Relaxed structures: amorphous Hf53Mg47 oxynitride with 15% N

A learned potential made each cell by melting and quenching, and DFT then relaxed it at 0 K.

A cell of the glass, with its volume free (Hf21Mg19N8O49), relaxed in r2SCAN+rVV10:
97
Lattice="10.7242 0 0 0 10.7242 0 0 0 10.7242" pbc="T T T"
O 8.295 2.104 0.028
O 2.529 7.996 0.109
Mg 10.084 9.529 0.208
O 4.77 6.3 0.411
Hf 1.554 1.637 0.507
Hf 9.199 4.123 0.581
N 7.294 4.792 0.627
Hf 6.326 2.856 0.724
Mg 7.208 8.651 0.721
O 5.233 8.996 0.788
Hf 3.563 4.663 1.04
O 0.316 0.251 1.076
Hf 0.941 6.835 1.066
O 5.641 1.067 1.39
O 10.556 2.717 1.442
O 8.644 9.872 1.478
Hf 9.15 1.149 1.718
O 10.335 5.403 1.727
Hf 3.904 7.79 1.689
O 2.461 2.984 1.773
O 7.972 2.837 2.267
O 5.15 3.991 2.328
N 2.54 6.125 2.301
O 7.572 7.426 2.399
O 0.407 8.338 2.37
Hf 6.578 5.649 2.462
Mg 0.841 4.106 2.571
O 3.271 9.333 2.814
Mg 9.189 8.489 2.884
O 5.074 6.918 3.178
O 9.083 0.904 3.71
Mg 2.62 2.227 3.661
Hf 1.618 9.198 3.929
O 1.397 0.427 3.978
Mg 3.576 5.866 4.05
Mg 4.438 10.371 4.071
O 0.99 3.14 4.196
Mg 8.084 3.169 4.165
Mg 6.705 8.08 4.202
N 6.876 4.882 4.348
O 6.205 9.918 4.412
Hf 5.299 3.308 4.576
O 3.393 3.984 4.553
O 8.548 8.888 4.652
O 3.966 1.408 4.825
O 6.734 1.86 4.92
Hf 10.594 1.553 4.951
O 0.587 7.878 5.093
Hf 7.807 0.042 5.237
O 9.399 3.039 5.482
N 3.169 9.323 5.57
Mg 1.843 3.67 5.931
O 3.25 6.286 5.917
O 5.923 7.412 5.88
N 9.894 0.084 6.249
Mg 9.743 8.734 6.234
O 1.327 1.814 6.535
N 5.498 3.804 6.536
Hf 6.629 5.547 6.452
Hf 2.837 0.39 6.583
Hf 1.308 6.746 6.597
Mg 5.85 1.77 6.833
Hf 4.236 8.001 6.766
N 0.612 4.917 7.056
O 7.145 0.342 7.202
Mg 9.385 3.964 7.158
Mg 4.024 4.943 7.319
O 8.299 8.268 7.471
O 4.258 1.059 7.659
N 8.119 5.403 7.724
O 0.055 7.776 7.737
Hf 0.022 0.805 7.961
O 9.264 2.247 8.148
O 2.869 3.681 8.079
O 2.639 7.332 8.085
O 1.681 10.312 8.115
O 5.206 6.207 8.178
Mg 6.791 8.835 8.46
O 4.816 8.919 8.482
Hf 9.084 6.934 8.7
Hf 1.139 4.247 8.949
Hf 7.918 0.987 9.011
Mg 4.056 2.419 9.056
Mg 1.4 8.532 9.063
O 9.63 10.575 9.34
O 6.027 1.779 9.538
O 0.911 2.308 9.494
Mg 4.02 7.334 9.525
O 10.018 4.917 9.676
Mg 6.379 5.764 9.783
O 7.51 7.426 9.895
O 6.991 10.115 9.937
O 10.57 7.774 10.3
O 3.285 0.98 10.434
O 4.692 3.707 10.42
Hf 5.118 0.031 10.531
O 1.977 5.196 10.516

A cell of the glass, with its volume free (Hf23Mg20N10O51), relaxed in r2SCAN+rVV10:
104
Lattice="10.8503 0 0 0 10.8503 0 0 0 10.8503" pbc="T T T"
O 6.853 8.816 0.102
O 3.875 9.096 0.142
Hf 7.121 2.127 0.256
O 0.09 7.966 0.456
O 5.707 3.518 0.706
O 1.055 0.22 0.861
O 3.712 1.258 0.871
O 2.729 3.904 0.915
Hf 10.235 1.319 1.121
O 0 5.172 1.241
Hf 3.954 5.598 1.371
Hf 6.88 7.057 1.39
Mg 7.804 10.002 1.388
N 2.525 7.016 1.481
O 8.667 2.741 1.668
O 6.519 0.852 1.773
Mg 4.009 8.343 1.981
Mg 4.959 2.356 2.183
Mg 0.535 7.157 2.217
Hf 2.559 0.361 2.348
O 0.5 2.615 2.403
Hf 9.388 4.542 2.449
O 7.605 5.437 2.433
O 9.215 0.111 2.541
O 7.93 8.343 2.5
N 5.268 6.787 2.689
Mg 2.461 3.468 3
O 4.243 4.263 2.979
N 3.414 9.644 3.318
Hf 7.621 1.178 3.494
O 10.053 6.363 3.495
O 0.498 8.717 3.451
O 3.613 1.741 3.557
Hf 5.919 5.068 3.779
O 1.136 0.551 3.97
N 6.57 2.925 4.002
Mg 10.287 10.186 4.002
Mg 8.373 7.286 4.087
Hf 0.105 2.369 4.399
N 9.715 3.999 4.379
O 1.921 6.536 4.55
Hf 2.092 8.579 4.567
N 6.414 0.075 4.668
Mg 5.025 9.394 4.702
O 1.531 3.836 4.769
N 9.091 1.541 4.96
O 7.733 5.499 5.048
Hf 0.201 5.535 5.101
Hf 5.065 1.584 5.204
Hf 8.017 3.441 5.545
O 7.133 8.123 5.529
Mg 2.197 0.595 5.708
N 5.238 5.365 5.699
Mg 3.48 6.231 5.671
O 3.92 8.14 5.826
O 9.555 9.864 5.896
O 4.069 10.84 6.022
Mg 7.525 9.928 6.098
O 3.491 2.547 6.31
O 0.713 1.749 6.409
O 10.684 7.029 6.42
N 1.591 9.536 6.35
O 6.196 2.58 6.606
Hf 6.7 6.472 6.557
Hf 9.649 0.929 6.897
Mg 4.788 3.883 6.999
O 0.13 4.475 6.985
Hf 1.853 3.374 7.101
O 2.733 5.254 7.219
O 8.796 2.678 7.318
Hf 10.751 8.854 7.297
Hf 3.452 9.487 7.491
O 7.878 0.209 7.691
O 7.745 5.207 7.786
Mg 0.974 6.04 8.018
Mg 6.948 1.861 8.216
Mg 9.315 4.133 8.429
O 5.811 6.76 8.362
O 5.258 9.754 8.472
O 10.545 10.736 8.454
O 9.003 8.384 8.674
Mg 3.81 5.874 8.806
O 3.392 7.83 8.788
O 4.877 4.186 8.916
O 0.706 7.795 8.864
O 2.719 10.772 8.883
O 2.101 2.965 9.059
Mg 8.658 10.207 9.257
O 10.497 5.317 9.406
Mg 1.192 0.925 9.556
O 7.766 3.367 9.629
Hf 6.596 5.095 9.593
Hf 5.347 8.235 9.736
O 5.733 1.453 9.759
O 2.157 5.812 9.884
Hf 9.768 7.107 9.986
Mg 4.29 0.091 10.132
Mg 4.11 2.878 10.319
O 10.801 2.462 10.388
Hf 2.091 7.841 10.504
Hf 1.05 4.201 10.651
O 8.064 6.197 10.668
O 8.606 0.511 10.823
N 5.263 6.337 10.808

A cell of the glass, with its volume free (Hf21Mg19N8O49), relaxed in r2SCAN+rVV10:
97
Lattice="10.5696 0 0 0 10.5696 0 0 0 10.5696" pbc="T T T"
O 7.753 7.165 0.01
O 2.517 6.608 0.091
Hf 1.67 2.439 0.24
Hf 9.466 0.487 0.253
Hf 6.546 2.23 0.35
N 10.338 6.505 0.415
Mg 3.863 0.084 0.507
Hf 6.67 5.529 0.739
O 0.231 9.393 0.746
O 0.305 3.726 1.098
O 2.834 4.151 1.08
O 8.1 9.805 1.062
Mg 3.682 7.689 1.176
Mg 6.173 9.156 1.189
N 5.593 0.783 1.316
Hf 9.32 8.077 1.251
O 5.814 3.761 1.5
Hf 1.294 5.545 1.477
O 0.198 1.277 1.579
O 2.822 1.465 1.583
O 8.271 2.151 1.728
O 5.467 6.973 1.658
Mg 1.513 10.447 2.044
Mg 3.973 3.03 2.195
O 3.374 9.444 2.166
O 7.732 5.603 2.476
Mg 7.53 0.515 2.67
Hf 10.063 2.917 2.781
O 2.3 6.826 2.784
Mg 7.082 3.64 3.119
O 9.343 7.987 3.162
O 0.258 4.935 3.275
N 6.305 9.407 3.3
Hf 4.846 0.263 3.351
Hf 6.056 6.81 3.624
Mg 9.156 6.124 3.748
O 1.16 9.716 3.835
O 6.36 1.756 3.971
O 3.83 2.369 4.048
O 5.796 4.82 4.015
O 0.657 2.044 4.148
Hf 2.734 8.396 4.081
O 8.845 0.438 4.188
O 8.657 3.396 4.269
Mg 8.051 9.048 4.497
Mg 1.632 5.456 4.604
O 4.509 7.442 4.654
O 7.458 7.206 4.916
O 3.829 9.987 4.864
Hf 0.111 0.247 5.045
O 3.381 4.92 5.198
Hf 4.887 3.584 5.34
Mg 2.136 2.474 5.404
Hf 7.556 1.527 5.638
O 9.645 6.028 5.629
N 1.998 7.259 5.632
Mg 9.576 4.015 5.894
O 0.962 4.058 6.134
N 9.865 9.285 6.276
Mg 5.198 9.611 6.271
N 7.14 10.242 6.332
Mg 7.573 6.112 6.482
Hf 3.945 6.485 6.454
Hf 0.21 7.443 6.462
O 1.337 0.896 6.569
O 6.3 2.745 6.63
O 3.506 2.865 6.733
O 5.648 5.364 6.674
O 9.187 2.108 6.796
O 4.825 8.046 7.479
O 8.27 4.583 7.591
Hf 8.376 9.323 7.598
O 4.555 0.176 7.701
Hf 1.407 4.707 7.934
O 7.862 7.403 8.011
O 3.071 5.763 8.092
Mg 6.221 4.256 8.206
N 0.243 6.501 8.214
Hf 3.901 1.862 8.345
Hf 0.978 0.105 8.36
O 1.778 8.874 8.368
Mg 3.706 9.256 8.62
Hf 8.975 2.883 8.661
O 9.641 9.95 9.038
O 10.387 4.189 9.104
Mg 5.913 7.5 9.054
O 2.469 3.451 9.191
Hf 9.18 5.939 9.309
O 5.353 2.807 9.364
O 0.024 1.708 9.489
N 2.558 0.73 9.555
O 7.958 1.426 9.648
O 5.489 5.658 9.631
Mg 1.136 7.607 9.715
Mg 3.607 5.085 9.927
O 7.84 4.232 10.076
O 4.764 8.844 10.297

A cell of the glass, with its volume free (Hf23Mg20N10O51), relaxed in r2SCAN+rVV10:
104
Lattice="10.8447 0 0 0 10.8447 0 0 0 10.8447" pbc="T T T"
O 0.239 2.48 0.113
O 5.994 9.074 0.059
O 3.714 3.067 0.29
O 2.759 7.137 0.539
O 5.704 0.725 0.679
Hf 7.622 8.291 0.655
Mg 1.083 8.176 0.765
Mg 9.759 10.588 0.841
O 9.391 4.33 0.889
O 6.504 3.955 1.001
Mg 7.03 2.111 1.071
O 0.764 10.024 1.179
O 9.074 1.579 1.358
O 1.592 4.259 1.443
O 3.145 0.946 1.596
O 10.829 6.839 1.615
Hf 10.488 3.188 2.121
Hf 3.092 3.025 2.243
O 7.019 7.061 2.222
O 8.432 9.618 2.156
Hf 2.68 6.134 2.329
Hf 6.183 5.217 2.438
Hf 4.968 0.484 2.543
N 4.164 4.824 2.46
Mg 1.615 0.111 2.733
O 6.781 1.458 3.006
O 5.814 9.656 3.123
O 1.264 2.263 3.151
Hf 8.553 0.493 3.283
O 3.602 7.545 3.421
O 4.454 2.245 3.633
O 10.203 4.69 3.58
Mg 10.614 6.751 3.633
Mg 7.351 8.427 3.636
O 10.571 10.777 3.705
O 9.364 2.335 3.789
O 1.607 5.873 3.982
N 3.244 10.675 4.139
N 6.882 4.526 4.242
O 9.009 7.764 4.45
Hf 4.443 8.936 4.453
Mg 6.29 2.468 4.662
Mg 0.184 1.612 4.751
Hf 8.792 4.045 4.941
Mg 1.022 4.315 4.906
O 8.206 10.636 5.103
N 0.862 8.337 5.166
Hf 10.061 9.329 5.296
Hf 3.711 1.451 5.423
O 6.26 8.28 5.409
O 2.448 3.062 5.532
Mg 2.277 6.931 5.57
Mg 2.039 9.821 5.71
O 5.555 0.803 5.817
O 10.545 3.162 5.945
Mg 5.813 4.966 5.934
O 7.694 2.722 6.178
Mg 8.245 7.11 6.18
O 10.764 0.367 6.332
O 9.332 5.425 6.336
O 4.078 5.867 6.273
N 3.647 8.796 6.353
O 4.887 3.228 6.488
Mg 6.787 10.117 6.454
O 1.403 5.396 6.735
Mg 8.963 1.293 6.758
O 2.591 0.488 6.939
Hf 3.11 4.275 7.13
O 9.145 8.657 7.119
O 6.754 6.274 7.232
Hf 5.034 7.591 7.273
Hf 10.581 4.367 7.659
O 7.545 0.528 7.806
Hf 6.275 2.228 7.841
Hf 0.904 1.153 7.999
O 1.509 3.159 8.059
N 5.831 9.273 8.178
Hf 3.956 10.135 8.2
O 9.988 2.218 8.333
O 3.683 7.505 8.716
N 4.981 1.005 8.758
O 6.161 4.006 8.82
Hf 9.756 8.802 9.024
O 0.353 10.362 9.04
N 9.069 4.615 9.125
O 3.319 4.701 9.129
Hf 7.266 5.695 9.107
Mg 2.19 6.537 9.443
O 2.214 1.42 9.629
O 0.76 5.082 9.576
Hf 6.688 10.661 9.648
O 0.434 7.652 9.806
O 7.468 1.9 9.917
N 8.596 7.162 10.032
Hf 9.207 2.826 10.13
O 3.394 9.853 10.091
Hf 1.936 3.42 10.151
N 8.563 9.862 10.257
Mg 4.995 4.428 10.409
O 5.818 6.291 10.373
Mg 4.438 7.958 10.479
Mg 1.694 10.649 10.506
Mg 4.019 1.141 10.559
Hf 10.122 5.956 10.704

A cell of the glass, with its volume free (Hf21Mg19N8O49), relaxed in r2SCAN+rVV10:
97
Lattice="10.5273 0 0 0 10.5273 0 0 0 10.5273" pbc="T T T"
Hf 5.338 4.623 0.073
N 6.742 6.171 0.09
Hf 8.668 6.873 0.093
O 0.425 10.058 0.097
Hf 1.732 5.859 0.197
O 8.084 8.88 0.402
Mg 1.858 8.824 0.476
Hf 1.821 0.949 0.743
N 3.428 2.378 0.675
O 6.401 0.637 0.775
O 4.736 8.432 1.116
Mg 4.594 0.001 1.195
Hf 7.628 2.181 1.223
O 0.931 4.115 1.183
O 3.589 5.259 1.331
Mg 9.455 10.017 1.252
O 1.776 7.326 1.741
O 6.001 3.631 1.783
Hf 6.546 7.979 1.921
O 9.32 1.283 1.98
Hf 2.626 3.669 2.305
N 8.521 6.795 2.303
O 2.251 9.954 2.275
Mg 3.93 6.919 2.414
O 1.572 1.828 2.58
Mg 7.043 5.157 2.627
O 8.674 3.82 2.656
Mg 10.39 2.742 2.808
O 10.136 9.349 3.033
O 4.68 0.532 3.06
Mg 9.98 5.364 3.247
O 7.385 9.356 3.193
N 5.794 6.823 3.33
Hf 1.422 8.423 3.432
Mg 5.496 2.628 3.493
O 7.214 1.621 3.614
Mg 8.928 0.394 3.717
O 1.167 4.313 3.744
Hf 2.865 0.778 3.82
O 3.646 2.915 3.862
Hf 8.803 8.007 3.99
O 2.925 7.088 4.118
O 0.144 7.05 4.222
Mg 6.087 0.007 4.299
O 6.445 4.285 4.469
O 9.784 1.936 4.684
Hf 8.114 3.239 4.74
O 2.413 9.543 4.908
Mg 1.557 5.798 5.163
Mg 6.376 6.115 5.198
O 1.926 1.64 5.381
N 9.557 4.58 5.355
O 8.928 9.727 5.406
O 4.954 1.29 5.637
O 8.116 7.121 5.727
Hf 3.878 7.997 5.719
O 5.432 9.284 5.712
Mg 3.55 2.642 5.92
Hf 0.491 3.083 6.07
O 2.356 4.142 6.401
Mg 8.968 0.877 6.488
O 7.706 2.362 6.541
O 5.144 6.591 6.671
O 2.549 6.753 6.67
Mg 1.677 0.241 6.796
O 0.03 6.972 7.032
Hf 9.182 5.528 7.135
Hf 9.251 8.553 7.122
Hf 4.824 0.048 7.233
O 0.104 1.5 7.227
O 3.343 9.126 7.401
O 7.195 5.019 7.606
O 3.238 1.311 7.663
O 0.453 9.497 7.688
O 10.213 4.012 7.85
Hf 3.463 5.339 7.814
Mg 1.572 7.958 7.844
O 8.506 10.234 8.043
Hf 6.686 3.055 8.166
Hf 6.392 6.832 8.439
O 6.043 1.083 8.479
N 4.783 3.751 8.478
N 8.357 7.337 8.567
O 5.809 8.916 8.729
Mg 10.267 0.552 8.978
Hf 3.082 2.634 9.223
N 2.252 4.549 9.232
O 4.533 6.351 9.307
O 2.194 7.529 9.623
Mg 4.067 8.409 9.629
Hf 7.226 10.303 9.593
O 1.098 1.966 9.68
Mg 0.266 3.778 9.68
O 8.581 1.261 10.073
O 7.075 3.419 10.074
O 10.291 5.795 10.193
O 3.178 10.209 10.338

A cell of the glass, with its volume free (Hf21Mg19N8O49), relaxed in r2SCAN+rVV10:
97
Lattice="10.6974 0 0 0 10.6974 0 0 0 10.6974" pbc="T T T"
N 4.688 9.975 0.245
Hf 5.962 1.009 0.251
Hf 9.997 5.897 0.322
Mg 9.288 0.723 0.448
Mg 7.538 3.683 0.36
Hf 5.882 6.567 0.47
O 7.992 6.976 0.481
O 2.356 1.557 0.785
O 0.606 4.259 0.762
O 3.8 6.915 1.042
N 6.053 4.735 1.269
O 8.882 4.563 1.441
O 2.006 9.152 1.41
Mg 2.105 5.417 1.478
O 10.141 7.667 1.482
O 3.351 3.911 1.772
O 6.076 7.965 1.944
Hf 4.169 8.853 1.859
O 10.388 1.485 1.979
N 6.015 1.857 2.038
Hf 8.161 8.133 2.18
N 8.181 10.227 2.185
Mg 10.245 3.436 2.291
Hf 2.357 2.134 2.682
Hf 5.176 3.581 2.749
Hf 1.052 8.002 2.843
Mg 7.775 4.977 3.073
O 0.97 5.992 3.143
Hf 6.639 0.377 3.333
N 4.828 10.057 3.3
Hf 9.802 0.245 3.414
O 8.073 6.804 3.606
O 1.108 3.3 3.791
O 3.916 2.38 3.926
O 1.65 0.722 3.987
O 8.138 1.532 3.993
N 10.564 9.063 4.025
O 9.277 4.057 4.064
O 2.705 8.132 4.107
O 6.233 4.358 4.246
Hf 0.281 5.023 4.828
O 7.266 9.222 4.904
Mg 1.746 9.741 4.996
Mg 6.975 7.227 5.135
O 10.11 1.035 5.233
Hf 4.937 9.44 5.179
O 4.93 7.419 5.411
O 6.043 0.59 5.471
Hf 8.882 2.611 5.478
Mg 4.405 1.679 5.729
Hf 1.244 1.875 5.68
O 1.86 5.468 5.995
Mg 10.186 8.174 5.996
O 3.409 10.391 5.966
O 9.856 6.19 6.061
Hf 2.964 7.12 6.053
O 10.668 3.415 6.248
Mg 5.907 4.433 6.184
O 1.404 8.363 6.432
O 2.845 2.526 6.652
O 7.757 3.681 6.71
Hf 7.446 10.253 6.719
O 4.25 5.441 6.888
N 7.093 6.268 6.93
O 0.984 0.381 7.018
O 5.965 8.98 7.145
O 5.429 2.712 7.21
O 8.486 1.288 7.299
Mg 2.719 4.329 7.374
O 9.084 9.226 7.368
Hf 8.675 5.361 7.582
Mg 2.343 9.737 7.654
Hf 5.385 6.834 7.874
N 3.62 8.038 8.079
Mg 3.859 2.17 8.428
Hf 7.087 2.43 8.368
Hf 10.347 0.005 8.505
O 6.466 0.307 8.629
O 3.526 0.29 8.728
Hf 4.967 9.601 8.885
O 9.5 6.449 9.119
O 2.734 3.638 9.236
O 7.863 4.156 9.17
O 1.246 9.707 9.319
Mg 8.307 8.121 9.414
O 6.278 7.928 9.473
O 4.741 5.788 9.574
O 10.532 1.546 9.673
Mg 3.007 6.961 9.834
O 5.303 2.514 9.852
O 9.427 9.638 10.098
Mg 1.266 2.782 10.308
O 7.774 1.767 10.416
Mg 4.261 4.062 10.524
Mg 2.6 10.608 10.543
O 1.239 6.687 10.658
Mg 0.473 8.613 10.682
